Relaxed structures: R-3m RbPrSe2(0001) on P-3m1 Ag2BaS2(0001)

2 cells of RbPrSe2(0001) on 2 of Ag2BaS2(0001), with [11-20] along [11-20]; the film is strained by −0.6% and −0.6% in the plane and +0.6% along its normal. The learned potential PET-MAD placed the film on the substrate, for up to three pairs of terminations. DFT then relaxed up to 6 Å on each side of the interface, with the rest of the substrate held and the rest of the film rigid, and the same atoms of each slab alone.

The interface (16 Ag, 8 Ba, 6 Pr, 6 Rb, 16 S and 12 Se atoms), relaxed in r2SCAN+rVV10:
64
Lattice="4.3526 0 0 0 7.5389 0 0 0 64.8" pbc="T T F"
Ag 2.178 1.256 6.504
Ag 0.002 5.025 6.504
S 0.001 2.513 6.977
S 2.178 6.282 6.977
Ba 0.002 0 8.906
Ba 2.179 3.77 8.906
S 2.179 1.255 10.749
S 0.003 5.025 10.749
Ag 0 2.513 11.633
Ag 2.176 6.282 11.633
Ag 2.176 1.256 13.413
Ag 0 5.026 13.413
S 0 2.513 14.281
S 2.176 6.282 14.281
Ba 0 0 16.124
Ba 2.176 3.77 16.124
S 2.176 1.256 17.968
S 0 5.026 17.968
Ag 0 2.513 18.836
Ag 2.176 6.282 18.836
Ag 2.176 1.256 20.616
Ag 0 5.026 20.616
S 0 2.513 21.484
S 2.176 6.282 21.484
Ba 0 0 23.327
Ba 2.176 3.77 23.327
S 2.176 1.256 25.171
S 0 5.026 25.171
Ag 0 2.513 26.039
Ag 2.176 6.282 26.039
Ag 2.176 1.256 27.819
Ag 0 5.026 27.819
S 0 2.392 28.678
S 2.177 6.238 28.696
Ba 2.177 3.695 30.446
Ba 0.001 7.364 30.615
S 0.001 4.835 32.281
S 2.177 1.198 32.533
Ag 0.001 2.404 32.901
Rb 2.177 4.426 34.607
Ag 2.179 0.502 34.789
Se 0.002 2.949 36.842
Se 2.179 6.739 36.912
Pr 2.179 1.72 38.46
Pr 0.002 5.446 38.508
Se 0.002 0.439 40.115
Se 2.179 4.224 40.119
Rb 0.002 2.948 42.456
Rb 2.179 6.718 42.456
Se 2.177 1.691 44.805
Se 0.001 5.46 44.805
Pr 0.002 0.435 46.44
Pr 2.179 4.205 46.44
Se 0.004 2.949 48.078
Se 2.18 6.718 48.078
Rb 2.179 1.692 50.425
Rb 0.002 5.461 50.425
Se 0.001 0.434 52.773
Se 2.177 4.204 52.773
Pr 0.001 2.927 54.412
Pr 2.177 6.738 54.44
Se 2.181 1.691 56.054
Se 0.003 5.461 56.087
Rb 2.181 4.179 58.117

The strained slab of R-3m RbPrSe2(0001) alone (6 Pr, 6 Rb and 12 Se atoms), relaxed in r2SCAN+rVV10:
24
Lattice="4.3526 0 0 0 7.5389 0 0 0 38.4" pbc="T T F"
Rb 2.183 3.729 7.591
Se 0.007 2.449 9.579
Se 2.184 6.211 9.612
Pr 2.184 1.163 11.209
Pr 0.008 4.979 11.252
Se 2.184 3.68 12.863
Se 0.008 7.489 12.86
Rb 0.009 2.442 15.207
Rb 2.186 6.212 15.207
Se 2.184 1.185 17.555
Se 0.008 4.954 17.555
Pr 2.186 3.699 19.191
Pr 0.009 7.468 19.191
Se 0.011 2.442 20.828
Se 2.187 6.212 20.828
Rb 2.186 1.186 23.175
Rb 0.009 4.955 23.175
Se 2.184 3.697 25.523
Se 0.008 7.467 25.523
Pr 0.008 2.421 27.162
Pr 2.184 6.232 27.19
Se 2.188 1.185 28.805
Se 0.01 4.955 28.837
Rb 2.188 3.673 30.868
